Relaxed structures: In0.5Al0.0625Ga0.4375As/In0.5625Al0.4375P on In0.5625Al0.4375P(001)

Each layer is strained to the substrate's lattice, and an alloy is one quasirandom cell.

Bulk In0.5Al0.0625Ga0.4375As, strained in its (001) plane (1 Al, 16 As, 7 Ga and 8 In atoms), relaxed in r2SCAN+rVV10:
32
Lattice="8.0624 0 0 0 8.0624 0 0 0 12.0651" pbc="T T T"
In 0.037 4.069 0.695
Ga 3.986 4.072 0.697
In 0.047 8.019 0.701
In 3.992 8.026 0.708
As 5.938 4.033 2.136
As 6.054 0.005 2.261
As 2.118 4.134 2.264
As 2.017 7.952 2.389
In 2.05 2.05 3.828
In 6.003 2.06 3.823
Ga 2.056 6.003 3.832
In 6.012 6.008 3.818
As 0.102 5.941 5.28
As 8.058 2.123 5.395
As 3.932 6.043 5.394
As 4.026 2.011 5.508
Ga 0.039 4.068 6.832
Ga 4.001 4.06 6.84
In 0.031 8.029 6.839
Ga 3.99 8.027 6.849
As 6.051 4.14 8.184
As 2.021 4.036 8.295
As 5.938 7.958 8.294
As 2.116 0.004 8.405
In 6.012 2.053 9.747
Al 6.013 6.012 9.739
Ga 2.056 2.055 9.758
Ga 2.051 6.016 9.751
As 8.06 6.045 11.076
As 0.108 2.011 11.193
As 4.033 5.945 11.196
As 3.926 2.118 11.313

A superlattice of the two layers (12 Al, 24 As, 9 Ga, 27 In and 24 P atoms), relaxed in r2SCAN:
96
Lattice="8.0624 0 0 0 8.0624 0 0 0 35.1485" pbc="T T T"
In 0.008 4.064 0.749
Ga 4.03 4.072 0.707
In 0.013 8.021 0.703
In 4.029 8.032 0.765
As 5.933 4.06 2.201
As 2.134 4.113 2.252
As 6.071 8.055 2.324
As 2.003 7.968 2.376
In 2.051 2.048 3.835
In 6.005 2.065 3.847
Ga 2.061 6.002 3.806
In 6.018 6.015 3.88
As 0.128 5.942 5.288
As 0.002 2.127 5.404
As 3.915 6.045 5.402
As 4.022 2.009 5.517
Ga 0.048 4.071 6.833
Ga 4 4.059 6.843
In 0.037 8.032 6.839
Ga 3.987 8.027 6.853
As 6.056 4.143 8.176
As 2.023 4.038 8.293
As 5.94 7.957 8.289
As 2.117 0.006 8.403
Ga 2.058 2.058 9.743
In 6.019 2.055 9.736
Ga 2.05 6.018 9.741
Al 6.018 6.013 9.729
As 0 6.051 11.065
As 0.116 2.004 11.178
As 4.034 5.936 11.174
As 3.926 2.131 11.288
In 0.043 4.065 12.73
In 3.992 8.029 12.717
Ga 3.981 4.073 12.751
In 0.062 8.019 12.762
As 5.949 4.022 14.162
As 6.036 0.021 14.273
As 2.106 4.136 14.317
As 2.053 7.945 14.429
In 6.008 6.019 15.804
In 2.061 2.04 15.865
In 5.994 2.055 15.854
Ga 2.068 6.007 15.889
As 0.072 6.033 17.274
As 8.054 2.01 17.401
As 3.975 5.949 17.417
As 4.031 2.104 17.546
In 8.052 4.064 18.941
Al 4.032 4.065 18.968
In 4.036 8.019 18.997
In 8.054 8.012 18.96
P 2.104 4.132 20.331
P 5.951 4.049 20.381
P 2.003 7.965 20.489
P 6.054 8.05 20.537
Al 6.032 2.066 21.745
In 2.024 2.069 21.805
Al 2.024 5.995 21.774
Al 6.032 5.999 21.761
P 8.053 5.927 23.045
P 4.034 5.941 23.065
P 4.157 2.114 23.177
P 7.932 2.123 23.157
Al 4.065 4.063 24.513
Al 8.023 4.061 24.509
In 4.067 8.025 24.514
In 8.015 8.023 24.513
P 2.012 4.033 25.746
P 6.045 4.149 25.867
P 2.019 0.004 25.956
P 6.031 7.958 26.079
In 2.031 2.081 27.373
In 6.031 2.079 27.37
In 2.029 5.988 27.372
Al 6.032 5.994 27.369
P 7.947 6.025 28.733
P 4.146 5.918 28.801
P 8.06 2.023 28.853
P 4.033 2.134 28.921
In 4.069 8.023 30.239
Al 4.069 4.063 30.281
In 8.014 4.063 30.308
In 8.009 8.018 30.296
P 2.12 4.154 31.619
P 2.034 7.945 31.719
P 5.932 4.029 31.768
P 6.01 0.005 31.868
In 2.053 2.049 33.036
Al 6.004 2.047 33.121
Al 2.051 6.016 33.063
Al 6.009 6.019 33.091
P 0.007 6.019 34.293
P 7.986 2.033 34.405
P 4.022 5.967 34.422
P 4.1 2.105 34.534
